Relaxed structures: R-3c TeO3(01-12) on R-3 MgPdF6(01-12)

1 cell of TeO3(01-12) on 1 of MgPdF6(01-12), with [2-1-10] along [2-1-10]; the film is strained by +2.5% and −0.5% in the plane and +0.1% along its normal. The learned potential PET-MAD placed the film on the substrate, for up to three pairs of terminations. DFT then relaxed up to 6 Å on each side of the interface, with the rest of the substrate held and the rest of the film rigid, and the same atoms of each slab alone.

The interface (36 F, 6 Mg, 36 O, 6 Pd and 12 Te atoms), relaxed in r2SCAN+rVV10:
96
Lattice="4.859 0 0 0 5.3086 0 0 0 57.6" pbc="T T F"
F 4.172 2.333 7.259
F 0.878 0.51 8.442
F 1.552 3.158 8.445
Pd 0.008 2.142 8.975
Mg 2.35 4.762 9.193
F 3.323 1.123 9.484
F 4.024 3.791 9.492
F 0.721 1.931 10.794
F 1.63 4.591 10.962
F 3.959 0.047 12.098
F 3.241 2.742 12.121
Mg 0.004 1.725 12.639
Pd 2.421 4.377 12.693
F 1.609 0.714 13.218
F 0.874 3.404 13.232
F 3.165 4.155 14.438
F 4.123 1.514 14.502
F 1.556 2.265 15.708
F 0.82 4.954 15.723
Pd 0 1.292 16.256
Mg 2.429 3.946 16.256
F 3.303 0.319 16.804
F 4.039 2.938 16.79
F 0.736 1.07 18.011
F 1.694 3.737 18.075
F 3.25 1.869 19.295
F 3.986 4.488 19.281
Mg 0 0.861 19.829
Pd 2.429 3.515 19.829
F 0.874 2.543 20.377
F 1.609 5.162 20.363
F 4.123 0.653 21.647
F 3.165 3.293 21.583
F 1.556 1.403 22.853
F 0.82 4.093 22.867
Pd 0.005 0.431 23.395
Mg 2.431 3.084 23.427
F 4.052 2.069 23.947
F 3.319 4.771 23.968
F 0.745 0.211 25.142
F 1.738 2.879 25.258
F 3.979 3.632 26.55
F 3.212 1.014 26.561
Mg 4.853 0.027 26.934
Pd 2.405 2.675 27.073
F 0.819 1.712 27.519
F 1.594 4.348 27.508
O 3.17 2.446 28.856
F 4.236 5.107 28.901
O 1.512 4.203 30.132
O 0.877 1.523 30.153
Te 2.439 2.569 30.594
Te 0.012 5.226 30.706
O 3.315 0.925 31.14
O 3.976 3.603 31.151
O 1.767 2.706 32.406
O 0.724 0.053 32.459
O 4.003 1.831 33.719
O 3.322 4.492 33.723
Te 0.017 0.191 34.229
Te 2.443 2.844 34.202
O 1.583 1.191 34.705
O 0.876 3.841 34.702
O 4.197 0.352 36
O 3.124 3.003 36.001
O 0.874 2.172 37.299
O 1.585 4.824 37.296
Te 0.016 0.501 37.776
Te 2.446 3.154 37.777
O 3.305 1.484 38.254
O 4.012 4.142 38.257
O 0.695 0.645 39.553
O 1.768 3.303 39.552
O 4.015 2.466 40.848
O 3.304 5.123 40.851
Te 0.017 0.796 41.329
Te 2.446 3.452 41.329
O 1.583 1.784 41.809
O 0.876 4.434 41.806
O 4.197 0.945 43.105
O 3.124 3.596 43.105
O 1.585 0.108 44.4
O 0.874 2.765 44.403
Te 0.02 1.109 44.934
Te 2.446 3.758 44.861
O 3.305 2.118 45.435
O 4 4.753 45.414
O 1.653 3.892 46.612
O 0.711 1.253 46.771
O 3.378 0.341 47.912
O 4.082 3.122 48.022
Te 2.435 4.04 48.301
Te 0.032 1.397 48.635
O 1.69 2.437 49.029
O 1.051 5.05 49.138
O 4.253 1.458 50.314

The strained slab of R-3c TeO3(01-12) alone (36 O and 12 Te atoms), relaxed in r2SCAN+rVV10:
48
Lattice="4.859 0 0 0 5.3086 0 0 0 34.56" pbc="T T F"
O 3.053 2.502 6.548
O 1.391 4.227 7.746
O 0.767 1.528 7.862
Te 2.427 2.57 8.205
Te 0.012 5.24 8.545
O 3.245 0.854 8.836
O 3.922 3.649 8.925
O 1.768 2.71 10.086
O 0.774 0.064 10.237
O 4.003 1.826 11.434
O 3.327 4.506 11.457
Te 2.439 2.849 11.9
Te 0.018 0.198 11.982
O 1.582 1.198 12.435
O 0.875 3.849 12.432
O 4.196 0.359 13.731
O 3.123 3.011 13.731
O 0.873 2.18 15.029
O 1.584 4.831 15.026
Te 0.015 0.508 15.507
Te 2.445 3.162 15.507
O 3.304 1.491 15.985
O 4.011 4.149 15.988
O 0.694 0.653 17.284
O 1.766 3.31 17.283
O 4.014 2.474 18.579
O 3.303 5.131 18.581
Te 0.016 0.804 19.06
Te 2.445 3.459 19.059
O 1.582 1.792 19.54
O 0.875 4.442 19.537
O 4.196 0.953 20.835
O 3.123 3.604 20.836
O 1.584 0.116 22.131
O 0.873 2.773 22.134
Te 2.445 3.765 22.592
Te 0.019 1.117 22.665
O 3.999 4.76 23.145
O 3.304 2.125 23.166
O 1.652 3.9 24.343
O 0.71 1.261 24.502
O 3.377 0.348 25.643
O 4.081 3.13 25.752
Te 2.434 4.048 26.032
Te 0.031 1.405 26.366
O 1.689 2.444 26.76
O 1.05 5.058 26.869
O 4.252 1.466 28.045
